Relaxed structures from a DFT study of these cases:
- bis(tert-butylimido)bis(dimethylamido)molybdenum adsorbed on a full inhibitor layer of acetic acid (bound by AcOH + NH2* → C2H3O2* + NH3; 4.3 per nm²) on amorphous Si3N4 with 4.3 NH2 and 4.3 NH per nm²
- the reaction N-H* + Mo(NtBu)2(NMe2)2 → N-Mo(NtBu)2(NMe2)* + HNMe2 (Mo(NtBu)2(NMe2)2 = bis(tert-butylimido)bis(dimethylamido)molybdenum) at a full inhibitor layer of acetic acid (bound by AcOH + NH2* → C2H3O2* + NH3; 4.3 per nm²) on amorphous Si3N4 with 4.3 NH2 and 4.3 NH per nm²
- the reaction [C2H3O2]* + Mo(NtBu)2(NMe2)2 → NMe2* + [C2H3O2]Mo(NtBu)2(NMe2) (Mo(NtBu)2(NMe2)2 = bis(tert-butylimido)bis(dimethylamido)molybdenum) at a full inhibitor layer of acetic acid (bound by AcOH + NH2* → C2H3O2* + NH3; 4.3 per nm²) on amorphous Si3N4 with 4.3 NH2 and 4.3 NH per nm²
- bis(tert-butylimido)bis(dimethylamido)molybdenum adsorbed on a full inhibitor layer of acetic acid (bound by AcOH + NH2* → C2H3O2* + NH3; 4.3 per nm²), less one molecule per cell, on amorphous Si3N4 with 4.3 NH2 and 4.3 NH per nm²
- the reaction N-H* + Mo(NtBu)2(NMe2)2 → N-Mo(NtBu)2(NMe2)* + HNMe2 (Mo(NtBu)2(NMe2)2 = bis(tert-butylimido)bis(dimethylamido)molybdenum) at a full inhibitor layer of acetic acid (bound by AcOH + NH2* → C2H3O2* + NH3; 4.3 per nm²), less one molecule per cell, on amorphous Si3N4 with 4.3 NH2 and 4.3 NH per nm²
- the reaction [C2H3O2]* + Mo(NtBu)2(NMe2)2 → NMe2* + [C2H3O2]Mo(NtBu)2(NMe2) (Mo(NtBu)2(NMe2)2 = bis(tert-butylimido)bis(dimethylamido)molybdenum) at a full inhibitor layer of acetic acid (bound by AcOH + NH2* → C2H3O2* + NH3; 4.3 per nm²), less one molecule per cell, on amorphous Si3N4 with 4.3 NH2 and 4.3 NH per nm²

They can include metastable forms and reference structures, such as a clean host or a free molecule. Learned potentials proposed many of the starting structures, and made any amorphous part.

A slab (C22H63MoN45O10Si31), relaxed in r2SCAN+rVV10 with the first 39 atoms held:
172
Lattice="10.7284 0 0 0.5929 10.8538 0 0 0 30" pbc="T T F"
H 2.188 4.547 6
H 5.754 2.33 6.18
H 10.494 4.261 6.169
H 3.997 7.335 6.398
H 6.981 8.052 6.417
H 3.483 2.948 6.589
H 6.258 10.457 6.727
H 5.228 4.859 6.786
Si 1.007 4.577 6.898
H 1.956 8.568 7.009
H 10.335 1.802 7.178
N 3.734 6.919 7.282
Si 5.192 1.868 7.478
N 3.711 2.662 7.536
N 8.811 6.255 7.483
H 2.967 10.382 7.474
N 5.474 0.144 7.553
H 8.732 0.884 7.606
H 11.187 8.916 7.608
N 0.959 6.191 7.706
Si 7.428 7.49 7.714
N 8.138 0.096 7.828
Si 4.791 5.75 7.882
Si 2.231 7.385 7.867
N 10.335 8.554 8.019
N 1.193 3.546 8.275
Si 10.277 6.88 8.401
N 3.258 10.443 8.433
Si 10.619 2.415 8.501
N 6.178 6.616 8.522
Si 6.697 0.455 8.707
N 6.376 2.136 8.839
Si 2.889 3.427 8.774
Si 9.291 9.658 8.783
Si 8.696 4.95 8.914
N 7.897 8.588 8.904
N 9.094 3.269 8.985
N 3.942 4.813 9.137
N 2.371 7.853 9.543
Si 2.248 0.797 9.613
N 0.524 1.131 9.583
Si 3.457 9.27 9.643
Si 7.488 3.038 9.839
N 9.843 5.937 9.775
N 7.277 4.751 9.896
N 3.092 2.254 9.97
N 4.957 8.663 10.031
Si 6.614 8.926 10.017
Si 6.409 6.21 10.21
N 7.118 10.525 10.322
N 9.666 10.455 10.333
Si 3.924 5.101 10.828
N 3.365 10.565 10.82
Si 10.534 0.22 10.938
Si 1.948 7.1 11.136
N 7.03 7.607 11.07
N 4.988 6.315 11.212
N 2.284 5.357 11.253
Si 10.054 5.759 11.443
N 7.768 2.486 11.478
Si 8.427 10.265 11.499
Si 3.685 2.452 11.577
N 4.666 3.803 11.623
Si 4.667 7.954 11.644
N 11.099 7.063 11.82
N 0.932 9.666 11.752
N 10.52 4.12 11.88
N 4.737 1.241 12.131
N 3.01 8.015 12.189
N 10.474 1.364 12.284
Si 9.428 2.763 12.284
Si 1.475 4.234 12.314
Si 4.347 10.701 12.257
N 8.709 6.008 12.431
Si 6.431 1.695 12.491
N 2.22 2.686 12.483
Si 7.905 7.473 12.491
N 8.942 8.82 12.466
H 4.928 4.117 12.559
Si 10.642 8.547 12.609
N 5.284 9.284 12.594
N 7.354 0.327 12.833
H 8.164 5.222 12.758
Si 2.092 9.34 13.015
Si 1.3 1.41 13.178
N 2.926 10.845 13.348
H 5.562 9.175 13.56
H 7.711 10.643 13.652
O 8.901 2.991 13.832
O 6.488 5.27 13.756
O 6.195 2.557 13.912
O 1.518 4.85 13.885
O 3.718 5.289 14.01
O 7.059 7.43 13.974
H 10 5.335 14.134
N 0.839 8.766 14.106
H 9.343 0.341 14.262
C 2.638 5.173 14.545
C 6.619 6.24 14.46
O 0.766 1.857 14.699
H 9.25 9.208 14.714
H 4.087 9.519 14.923
O 5.488 0.714 14.981
C 5.697 1.914 14.984
C 8.993 3.621 15.012
C 9.644 4.959 15.074
H 4.125 7.761 15.2
C 8.969 0.263 15.275
H 8.038 0.817 15.351
O 2.796 2.448 15.446
H 8.951 5.674 15.516
C 4.411 8.735 15.602
N 9.37 9.686 15.605
C 1.632 2.225 15.671
H 5.496 8.794 15.694
H 5.032 3.729 15.826
H 10.475 4.894 15.766
H 9.694 0.718 15.935
C 6.337 6.191 15.926
O 8.542 3.098 16.006
C 2.429 5.418 16.002
H 5.276 5.975 16.041
H 7.293 9.888 15.995
C 5.491 2.802 16.16
H 2.273 6.488 16.158
H 6.883 5.344 16.344
H 8.029 8.287 16.32
Mo 0.629 8.869 16.336
H 1.56 4.897 16.39
C 8.166 9.361 16.389
H 3.315 5.099 16.548
H 6.58 7.102 16.457
H 3.208 0.303 16.568
H 6.472 3.026 16.579
N 2.345 8.884 16.698
H 4.864 2.303 16.89
C 0.99 2.26 17.009
H 10.737 2.733 16.969
C 3.752 9.022 16.951
N 10.631 7.461 17.125
H 0.805 1.212 17.287
C 4.131 10.459 17.335
H 8.292 9.613 17.435
H 5.22 10.53 17.385
H 8.674 0.503 17.541
H 1.643 2.736 17.736
H 8.956 5.38 17.719
H 10.578 4.683 17.76
H 4.007 7.022 17.787
N 11.086 10.266 17.876
C 4.238 8.056 18.038
H 5.32 8.154 18.159
C 9.361 0.213 18.324
C 9.899 5.367 18.263
H 3.72 10.75 18.3
C 10.5 6.765 18.403
H 1.828 6.073 18.512
H 9.735 1.149 18.766
H 8.538 7.598 18.824
H 2.105 9.601 18.865
H 3.777 8.283 19
C 1.248 10.237 19.031
C 1.121 6.644 19.114
H 9.377 10.567 19.119
H 1.009 0.396 19.283
H 9.708 4.963 19.26
H 1.549 7.624 19.306
C 9.533 7.588 19.272
H 9.883 8.611 19.367
H 0.727 9.871 19.931
H 0.991 6.129 20.069
H 9.459 7.142 20.266

A slab (C20H56MoN44O10Si31), relaxed in r2SCAN+rVV10 with the first 39 atoms held:
162
Lattice="10.7284 0 0 0.5929 10.8538 0 0 0 30" pbc="T T F"
H 2.188 4.547 6
H 5.754 2.33 6.18
H 10.494 4.261 6.169
H 3.997 7.335 6.398
H 6.981 8.052 6.417
H 3.483 2.948 6.589
H 6.258 10.457 6.727
H 5.228 4.859 6.786
Si 1.007 4.577 6.898
H 1.956 8.568 7.009
H 10.335 1.802 7.178
N 3.734 6.919 7.282
Si 5.192 1.868 7.478
N 3.711 2.662 7.536
N 8.811 6.255 7.483
H 2.967 10.382 7.474
N 5.474 0.144 7.553
H 8.732 0.884 7.606
H 11.187 8.916 7.608
N 0.959 6.191 7.706
Si 7.428 7.49 7.714
N 8.138 0.096 7.828
Si 4.791 5.75 7.882
Si 2.231 7.385 7.867
N 10.335 8.554 8.019
N 1.193 3.546 8.275
Si 10.277 6.88 8.401
N 3.258 10.443 8.433
Si 10.619 2.415 8.501
N 6.178 6.616 8.522
Si 6.697 0.455 8.707
N 6.376 2.136 8.839
Si 2.889 3.427 8.774
Si 9.291 9.658 8.783
Si 8.696 4.95 8.914
N 7.897 8.588 8.904
N 9.094 3.269 8.985
N 3.942 4.813 9.137
N 2.371 7.853 9.543
Si 2.257 0.797 9.614
N 0.535 1.136 9.573
Si 3.469 9.267 9.641
Si 7.486 3.037 9.831
N 9.822 5.948 9.787
N 7.277 4.75 9.897
N 3.099 2.252 9.973
N 4.966 8.656 10.04
Si 6.626 8.924 10.031
Si 6.409 6.206 10.213
N 7.115 10.528 10.337
N 9.657 10.489 10.319
Si 3.927 5.091 10.827
N 3.385 10.562 10.819
Si 10.531 0.235 10.913
Si 1.949 7.081 11.114
N 7.032 7.596 11.081
N 2.28 5.342 11.23
N 4.992 6.304 11.224
N 7.768 2.468 11.451
Si 10.034 5.758 11.459
Si 8.433 10.305 11.509
Si 3.687 2.445 11.586
N 4.677 3.79 11.604
Si 4.674 7.946 11.649
N 0.941 9.663 11.684
N 11.101 7.058 11.791
N 10.501 4.11 11.857
N 4.742 1.241 12.17
N 3.008 7.998 12.174
N 10.476 1.355 12.271
Si 9.416 2.742 12.255
Si 1.456 4.22 12.279
Si 4.351 10.702 12.268
N 8.953 8.843 12.407
Si 6.444 1.713 12.51
N 2.212 2.683 12.482
H 4.943 4.098 12.54
N 8.734 6.038 12.517
Si 7.916 7.504 12.503
Si 10.633 8.554 12.527
N 5.255 9.276 12.625
N 7.388 0.359 12.866
H 8.226 5.265 12.929
Si 2.105 9.351 12.933
Si 1.285 1.406 13.179
N 2.911 10.841 13.332
H 5.565 9.174 13.582
H 7.89 10.718 13.74
O 6.206 2.707 13.833
O 8.865 3.001 13.773
O 1.481 4.895 13.83
O 3.703 5.234 13.893
O 7.067 7.592 13.97
N 0.844 8.764 14.013
O 6.563 5.407 14.07
C 2.617 5.276 14.426
H 10.087 5.153 14.473
C 6.631 6.482 14.61
O 0.744 1.865 14.701
C 5.774 2.181 14.998
C 8.975 3.376 15.046
H 8.862 9.408 15.133
O 5.645 0.985 15.152
C 9.549 4.73 15.309
O 2.805 2.365 15.437
H 4.292 8.617 15.508
H 4.267 10.39 15.478
H 4.969 4.044 15.608
H 8.724 5.395 15.564
H 7.643 0.097 15.744
C 1.622 2.246 15.651
C 2.422 5.775 15.812
O 8.549 2.666 15.926
H 2.832 6.784 15.863
C 5.51 3.208 16.046
C 6.258 6.706 16.04
Mo 0.62 9 16.044
C 8.778 10.043 16.024
H 1.379 5.818 16.098
H 5.172 6.648 16.117
C 4.443 9.52 16.107
H 10.191 4.681 16.183
H 6.473 3.568 16.409
H 6.602 7.664 16.413
H 2.99 5.14 16.496
H 5.477 9.56 16.454
H 6.662 5.891 16.638
N 10.083 10.389 16.55
N 2.137 9.53 16.725
H 8.177 9.498 16.772
H 4.951 2.752 16.858
H 10.686 2.764 16.927
C 0.997 2.456 16.989
N 10.724 7.634 16.995
C 3.47 9.539 17.288
H 3.115 0.839 17.434
H 1.01 1.488 17.488
H 9.032 1.3 17.584
H 1.604 3.145 17.571
H 8.812 5.799 17.72
H 3.461 7.401 17.713
C 9.371 0.282 17.784
H 0.49 5.072 17.94
C 3.697 10.825 18.09
H 8.338 7.446 18.169
C 3.69 8.339 18.214
H 10.32 0.304 18.315
C 10.468 7.082 18.317
C 9.008 6.619 18.409
H 9.221 10.662 18.443
H 4.735 8.313 18.535
C 0.658 5.895 18.632
H 1.706 6.19 18.578
H 4.669 10.768 18.585
H 2.336 0.091 18.857
H 3.063 8.413 19.103
H 0.954 8.605 19.28
H 9.952 8.953 19.287
H 8.787 6.274 19.422
C 10.693 8.161 19.385
H 0.452 5.53 19.64
H 10.603 7.727 20.384

A slab (C10H33N41O10Si31), relaxed in r2SCAN+rVV10 with the first 39 atoms held:
125
Lattice="10.7284 0 0 0.5929 10.8538 0 0 0 25" pbc="T T F"
H 2.188 4.547 6
H 5.754 2.33 6.18
H 10.494 4.261 6.169
H 3.997 7.335 6.398
H 6.981 8.052 6.418
H 3.483 2.948 6.589
H 6.258 10.457 6.727
H 5.228 4.859 6.786
Si 1.007 4.577 6.898
H 1.956 8.568 7.009
H 10.335 1.802 7.179
N 3.734 6.919 7.282
Si 5.192 1.868 7.478
N 3.711 2.662 7.536
N 8.811 6.255 7.483
H 2.967 10.382 7.474
N 5.474 0.144 7.553
H 8.732 0.884 7.606
H 11.187 8.916 7.608
N 0.959 6.191 7.706
Si 7.428 7.49 7.714
N 8.138 0.096 7.828
Si 4.791 5.75 7.882
Si 2.231 7.385 7.867
N 10.335 8.554 8.019
N 1.193 3.546 8.275
Si 10.277 6.88 8.401
N 3.258 10.443 8.433
Si 10.619 2.415 8.501
N 6.178 6.616 8.522
Si 6.697 0.455 8.707
N 6.376 2.136 8.839
Si 2.889 3.427 8.774
Si 9.291 9.658 8.783
Si 8.696 4.95 8.914
N 7.897 8.588 8.904
N 9.094 3.269 8.985
N 3.942 4.813 9.137
N 2.371 7.853 9.543
Si 2.267 0.798 9.614
N 0.546 1.143 9.558
Si 3.48 9.261 9.633
Si 7.487 3.037 9.838
N 9.8 5.955 9.792
N 7.269 4.744 9.883
N 3.084 2.268 9.998
N 4.977 8.636 10.01
Si 6.633 8.921 10.031
Si 6.416 6.2 10.215
N 7.107 10.531 10.336
N 9.647 10.531 10.303
Si 3.928 5.09 10.83
N 3.416 10.561 10.808
Si 10.524 0.272 10.888
Si 1.965 7.069 11.102
N 7.03 7.593 11.088
N 5.003 6.293 11.232
N 2.293 5.337 11.264
N 7.761 2.487 11.474
Si 10.019 5.763 11.463
Si 8.431 10.324 11.498
Si 3.668 2.461 11.618
N 4.658 3.805 11.649
Si 4.704 7.945 11.628
N 0.959 9.694 11.613
N 11.109 7.062 11.742
N 10.499 4.124 11.878
N 3.033 8.001 12.138
N 4.745 1.262 12.18
N 10.479 1.376 12.252
Si 9.412 2.768 12.279
Si 1.447 4.249 12.344
N 8.963 8.856 12.341
Si 4.372 10.714 12.257
Si 10.639 8.575 12.421
Si 6.448 1.726 12.523
N 8.698 6.019 12.516
Si 7.933 7.507 12.507
N 2.22 2.709 12.569
H 4.901 4.124 12.586
N 5.248 9.286 12.604
Si 2.135 9.366 12.839
N 7.381 0.359 12.871
Si 1.266 1.399 13.188
N 2.926 10.849 13.306
H 8.802 5.536 13.413
H 5.79 9.235 13.453
H 7.916 10.719 13.748
O 6.196 2.689 13.882
O 8.925 2.877 13.854
O 1.37 4.985 13.853
O 7.066 7.713 13.925
N 0.862 8.796 13.872
O 3.57 5.256 14.2
C 2.422 5.375 14.576
H 0.957 8.073 14.571
O 0.764 1.778 14.715
O 6.752 5.621 14.705
C 6.502 6.793 14.759
C 5.666 2.11 14.982
C 9.162 3.577 14.974
O 9.486 4.738 14.978
O 5.571 0.904 15.098
H 4.683 7.788 15.142
C 5.55 7.444 15.712
H 4.157 3.346 15.751
H 2.602 0.069 15.88
C 1.462 1.839 15.885
C 2.033 5.98 15.892
H 8.957 1.71 16.022
C 5.191 3.091 15.998
H 5.762 4.015 15.951
H 0.953 5.986 16.023
H 2.447 6.988 15.961
C 8.907 2.779 16.215
H 6.008 8.32 16.174
O 1.729 2.901 16.381
H 1.537 10.683 16.397
C 1.796 0.507 16.475
H 5.222 6.727 16.459
H 7.906 3.029 16.572
H 2.486 5.384 16.686
H 5.201 2.631 16.983
H 9.618 3.078 16.983
H 2.119 0.629 17.505

A slab (C22H63MoN45O10Si31), relaxed in r2SCAN+rVV10 with the first 39 atoms held:
172
Lattice="10.7284 0 0 0.5929 10.8538 0 0 0 30" pbc="T T F"
H 2.188 4.547 6
H 5.754 2.33 6.18
H 10.494 4.261 6.169
H 3.997 7.335 6.398
H 6.981 8.052 6.418
H 3.483 2.948 6.589
H 6.258 10.457 6.727
H 5.228 4.859 6.786
Si 1.007 4.577 6.898
H 1.956 8.568 7.009
H 10.335 1.802 7.178
N 3.734 6.919 7.282
Si 5.192 1.868 7.478
N 3.711 2.662 7.536
N 8.811 6.255 7.483
H 2.967 10.382 7.474
N 5.474 0.144 7.553
H 8.732 0.884 7.606
H 11.187 8.916 7.608
N 0.959 6.191 7.706
Si 7.428 7.49 7.714
N 8.138 0.096 7.828
Si 4.791 5.75 7.882
Si 2.231 7.385 7.867
N 10.335 8.554 8.019
N 1.193 3.546 8.275
Si 10.277 6.88 8.401
N 3.258 10.443 8.433
Si 10.619 2.415 8.501
N 6.178 6.616 8.522
Si 6.697 0.455 8.707
N 6.376 2.136 8.839
Si 2.889 3.427 8.774
Si 9.291 9.658 8.783
Si 8.696 4.95 8.914
N 7.897 8.588 8.904
N 9.094 3.269 8.985
N 3.942 4.813 9.137
N 2.371 7.853 9.543
N 0.548 1.109 9.49
Si 2.249 0.796 9.623
Si 3.496 9.263 9.63
Si 7.468 3.055 9.827
N 9.801 5.961 9.796
N 7.268 4.756 9.868
N 3.039 2.289 10.037
N 4.997 8.643 10.024
Si 6.658 8.928 10.045
Si 6.429 6.211 10.21
N 9.652 10.429 10.285
N 7.109 10.547 10.351
Si 10.5 0.285 10.849
Si 3.931 5.106 10.829
N 3.444 10.566 10.819
Si 1.971 7.099 11.123
N 7.088 7.58 11.074
N 5.018 6.303 11.235
N 2.309 5.354 11.325
N 7.699 2.576 11.479
Si 10.044 5.784 11.459
Si 8.458 10.362 11.512
Si 3.664 2.479 11.639
N 4.668 3.814 11.628
Si 4.698 7.949 11.629
N 0.998 9.721 11.589
N 11.111 7.095 11.758
N 10.522 4.155 11.882
N 10.246 1.362 12.041
Si 9.438 2.74 12.122
N 4.761 1.297 12.224
N 3.045 8.032 12.158
Si 4.453 10.701 12.225
Si 1.448 4.243 12.382
Si 10.665 8.632 12.419
N 8.971 8.896 12.416
Si 6.46 1.787 12.501
N 8.718 6.024 12.526
Si 7.96 7.526 12.502
H 4.936 4.128 12.557
N 5.348 9.272 12.569
N 2.287 2.748 12.71
Si 2.159 9.455 12.824
N 7.366 0.415 12.877
H 8.833 5.585 13.432
N 3.097 10.805 13.39
H 5.576 9.132 13.545
O 6.3 2.863 13.797
H 7.887 10.775 13.752
Si 2.015 1.52 13.907
O 9.263 2.889 13.906
O 1.313 5.014 13.91
O 6.997 7.579 13.897
N 0.889 8.891 13.861
O 3.5 5.419 14.262
O 0.4 1.749 14.532
C 2.338 5.544 14.586
H 0.982 8.245 14.628
C 10.024 2.342 14.766
C 6.213 2.503 15.081
C 7.174 6.993 15.087
H 9.914 10.278 15.124
N 2.892 1.778 15.366
O 8.164 6.359 15.388
O 6.364 1.362 15.467
H 5.105 6.819 15.521
H 4.481 10.778 15.475
H 5.129 4.259 15.593
H 1.83 3.551 15.76
C 1.906 6.272 15.83
H 9.142 8.82 15.76
H 6.851 4.324 15.946
H 0.827 6.422 15.867
H 2.433 7.225 15.897
C 5.97 3.677 15.974
C 6.004 7.232 15.99
C 9.382 9.865 15.977
C 3.416 0.651 16.132
H 5.853 8.309 16.104
C 9.567 2.418 16.181
H 8.442 10.39 16.164
H 8.56 2.001 16.251
C 2.417 2.797 16.28
H 9.496 3.474 16.458
H 2.625 0.15 16.708
H 2.207 5.68 16.697
H 4.179 1.012 16.829
H 10.247 1.892 16.844
H 3.249 3.297 16.79
H 5.79 3.343 16.993
H 6.172 6.779 16.963
H 1.77 2.355 17.052
C 10.216 9.902 17.206
O 0.7 10.298 17.192
H 4.523 9.336 17.809
H 3.574 7.04 18.174
O 9.743 9.542 18.329
H 0.757 3.367 18.713
C 4.729 9.407 18.877
H 2.888 1.968 19.076
H 5.734 9.02 19.066
C 3.751 7.13 19.246
H 4.699 10.459 19.16
N 2.373 9.112 19.394
Mo 0.912 10.069 19.351
H 4.733 6.707 19.473
C 3.692 8.604 19.668
N 0.547 0.892 19.804
C 0.543 3.312 19.782
H 2.991 6.548 19.772
H 10.189 3.305 19.917
C 2.676 2.031 20.145
H 0.95 4.206 20.261
C 1.166 2.052 20.394
H 3.141 2.936 20.543
H 3.124 1.165 20.635
H 9.878 7.434 20.757
H 0.911 7.481 20.945
N 10.735 9.366 20.945
H 8.646 9.708 21.027
C 3.956 8.731 21.173
H 9.073 0.276 21.294
C 10.71 7.953 21.258
H 4.942 8.332 21.419
H 3.913 9.777 21.477
C 9.583 10.06 21.481
H 3.204 8.181 21.741
C 0.889 2.015 21.903
H 10.547 2.086 22.099
H 1.256 1.079 22.329
H 10.582 7.808 22.339
H 1.39 2.849 22.399
H 9.512 9.895 22.565

A slab (C10H36N42O8Si31), relaxed in r2SCAN+rVV10 with the first 39 atoms held:
127
Lattice="10.7284 0 0 0.5929 10.8538 0 0 0 30" pbc="T T F"
H 2.188 4.547 6
H 5.754 2.33 6.18
H 10.494 4.261 6.169
H 3.997 7.335 6.398
H 6.981 8.052 6.417
H 3.483 2.948 6.589
H 6.258 10.457 6.727
H 5.228 4.859 6.786
Si 1.007 4.577 6.898
H 1.956 8.568 7.009
H 10.335 1.802 7.178
N 3.734 6.919 7.282
Si 5.192 1.868 7.478
N 3.711 2.662 7.536
N 8.811 6.255 7.483
H 2.967 10.382 7.474
N 5.474 0.144 7.553
H 8.732 0.884 7.606
H 11.187 8.916 7.608
N 0.959 6.191 7.706
Si 7.428 7.49 7.714
N 8.138 0.096 7.828
Si 4.791 5.75 7.882
Si 2.231 7.385 7.867
N 10.335 8.554 8.019
N 1.193 3.546 8.275
Si 10.277 6.88 8.401
N 3.258 10.443 8.433
Si 10.619 2.415 8.501
N 6.178 6.616 8.522
Si 6.697 0.455 8.707
N 6.376 2.136 8.839
Si 2.889 3.427 8.774
Si 9.291 9.658 8.783
Si 8.696 4.95 8.914
N 7.897 8.588 8.904
N 9.094 3.269 8.985
N 3.942 4.813 9.137
N 2.371 7.853 9.543
N 0.55 1.102 9.477
Si 2.25 0.795 9.621
Si 3.494 9.264 9.63
Si 7.468 3.055 9.828
N 9.802 5.961 9.798
N 7.268 4.756 9.868
N 3.034 2.289 10.038
N 4.994 8.644 10.025
Si 6.657 8.927 10.044
Si 6.427 6.211 10.21
N 9.652 10.433 10.283
N 7.106 10.547 10.349
Si 10.502 0.289 10.839
Si 3.927 5.105 10.827
N 3.438 10.566 10.821
Si 1.966 7.101 11.122
N 7.082 7.581 11.074
N 5.015 6.301 11.235
N 2.302 5.355 11.313
N 7.698 2.582 11.483
Si 10.04 5.796 11.465
Si 8.456 10.369 11.508
Si 3.658 2.477 11.64
N 4.658 3.813 11.631
Si 4.696 7.947 11.628
N 0.991 9.733 11.604
N 11.107 7.106 11.76
N 10.519 4.173 11.909
N 10.259 1.387 12.008
Si 9.44 2.753 12.123
N 4.758 1.295 12.224
N 3.04 8.03 12.162
Si 4.452 10.698 12.225
Si 1.449 4.251 12.385
Si 10.655 8.641 12.426
N 8.961 8.901 12.41
Si 6.457 1.792 12.503
N 8.714 6.033 12.529
Si 7.951 7.531 12.505
H 4.91 4.132 12.564
N 5.348 9.269 12.57
N 2.276 2.745 12.714
Si 2.154 9.45 12.832
N 7.378 0.427 12.88
H 8.819 5.593 13.437
N 3.101 10.797 13.396
H 5.568 9.13 13.548
H 7.808 10.732 13.711
O 6.296 2.857 13.807
Si 1.992 1.507 13.895
O 9.264 2.818 13.917
O 1.377 5.051 13.904
O 7 7.586 13.906
N 0.878 8.89 13.876
O 3.594 5.339 14.169
O 0.367 1.609 14.513
C 2.452 5.525 14.536
H 0.971 8.194 14.598
C 9.932 2.087 14.714
C 6.096 2.438 15.063
C 7.126 6.933 15.07
O 6.13 1.269 15.387
N 2.804 1.787 15.392
O 8.066 6.224 15.355
H 5.059 6.784 15.468
H 5.052 4.189 15.636
H 4.368 10.783 15.558
H 1.763 3.588 15.704
H 2.561 7.292 15.71
H 8.482 1.033 15.795
C 2.122 6.295 15.786
C 9.286 1.743 16.007
C 5.882 3.58 16.002
H 6.769 4.22 15.996
H 1.05 6.363 15.96
C 5.948 7.186 15.961
H 5.804 8.261 16.092
C 3.273 0.658 16.187
C 2.29 2.822 16.267
H 8.815 2.631 16.428
H 2.602 5.802 16.634
H 2.445 0.158 16.718
H 9.998 1.305 16.7
H 3.1 3.301 16.83
H 3.992 1.012 16.93
H 6.092 6.706 16.926
H 1.577 2.412 17.002
H 5.685 3.212 17.006

A molecule (C12H27MoN3O2), relaxed in r2SCAN+rVV10:
45
C12H27MoN3O2
C -1.486 -0.343 -4.514
C -1.306 -0.294 -3.033
O -0.514 0.573 -2.522
O -1.892 -1.091 -2.26
H -2.36 -0.933 -4.775
H -0.6 -0.804 -4.954
H -1.562 0.666 -4.916
Mo -0.759 -0.145 -0.497
C 2.807 -1.579 -0.634
C 1.646 -1.961 0.29
C 1.884 -1.407 1.697
C 1.493 -3.485 0.343
N 0.428 -1.403 -0.24
H 2.625 -1.952 -1.643
H 3.744 -2.007 -0.268
H 2.91 -0.494 -0.683
H 1.044 -1.654 2.348
H 2.796 -1.83 2.123
H 1.982 -0.322 1.663
H 1.293 -3.879 -0.654
H 0.661 -3.758 0.993
H 2.404 -3.949 0.727
C 1.89 2.512 0.14
C 0.449 2.534 0.66
C 0.436 2.549 2.193
C -0.288 3.762 0.111
N -0.229 1.351 0.21
H 2.429 1.654 0.542
H 1.896 2.446 -0.949
H 2.414 3.423 0.44
H 0.948 3.44 2.562
H -0.589 2.558 2.566
H 0.938 1.665 2.588
H -0.301 3.735 -0.979
H 0.205 4.681 0.435
H -1.319 3.775 0.467
C -2.76 -1.975 0.654
N -2.306 -0.599 0.604
C -2.962 0.23 1.591
H -2.261 -2.574 -0.106
H -3.841 -2.032 0.472
H -2.559 -2.419 1.64
H -2.615 1.258 1.515
H -2.765 -0.135 2.61
H -4.05 0.218 1.444
